Relaxed structures: PdSe2

In PdSe2, a fraction x of the Pd atoms was replaced by Mo. Every composition used one cell of 12 atoms with 4 of these sites, and the atoms and the lattice relaxed.

PdSe2 (Pa-3), relaxed in r2SCAN (our DFT code):
{"group": "Pa-3", "cell": {"a": 6.237}, "sites": [["Pd", "4a", 0, 0, 0], ["Se", "8c", 0.1106, 0.6106, 0.8894]]}

PdSe2 (Pa-3), relaxed in SG4 (VASP):
{"group": "Pa-3", "cell": {"a": 6.131}, "sites": [["Pd", "4a", 0, 0, 0], ["Se", "8c", 0.1157, 0.6157, 0.8843]]}

PdSe2 (Pa-3), relaxed in HSE06 (our DFT code):
{"group": "Pa-3", "cell": {"a": 6.208}, "sites": [["Pd", "4a", 0, 0, 0], ["Se", "8c", 0.1098, 0.6098, 0.8902]]}

MoPdSe4 (P21/c), relaxed in SG4 (VASP):
{"group": "P2_1/c", "cell": {"a": 6.038, "b": 6.107, "c": 6.126, "beta": 90.09}, "sites": [["Mo", "2a", 0, 0, 0], ["Pd", "2d", 0.5, 0, 0.5], ["Se", "4e", 0.1146, 0.629, 0.1321], ["Se", "4e", 0.3716, 0.1199, 0.1152]]}

Mo3PdSe8 (R-3), spin-polarized, relaxed in HSE06 (our DFT code):
{"group": "R-3", "cell": {"a": 8.803, "c": 10.703}, "sites": [["Mo", "9e", 0, 0.5, 0], ["Pd", "3a", 0, 0, 0], ["Se", "6c", 0, 0, 0.3715], ["Se", "18f", 0.0061, 0.259, 0.8725]]}

MoSe2 (Pa-3), spin-polarized, relaxed in r2SCAN (our DFT code):
{"group": "Pa-3", "cell": {"a": 6.3}, "sites": [["Mo", "4a", 0, 0, 0], ["Se", "8c", 0.1298, 0.6298, 0.8702]]}

MoSe2 (Pa-3), spin-polarized, relaxed in HSE06 (our DFT code):
{"group": "Pa-3", "cell": {"a": 6.272}, "sites": [["Mo", "4a", 0, 0, 0], ["Se", "8c", 0.1282, 0.6282, 0.8718]]}
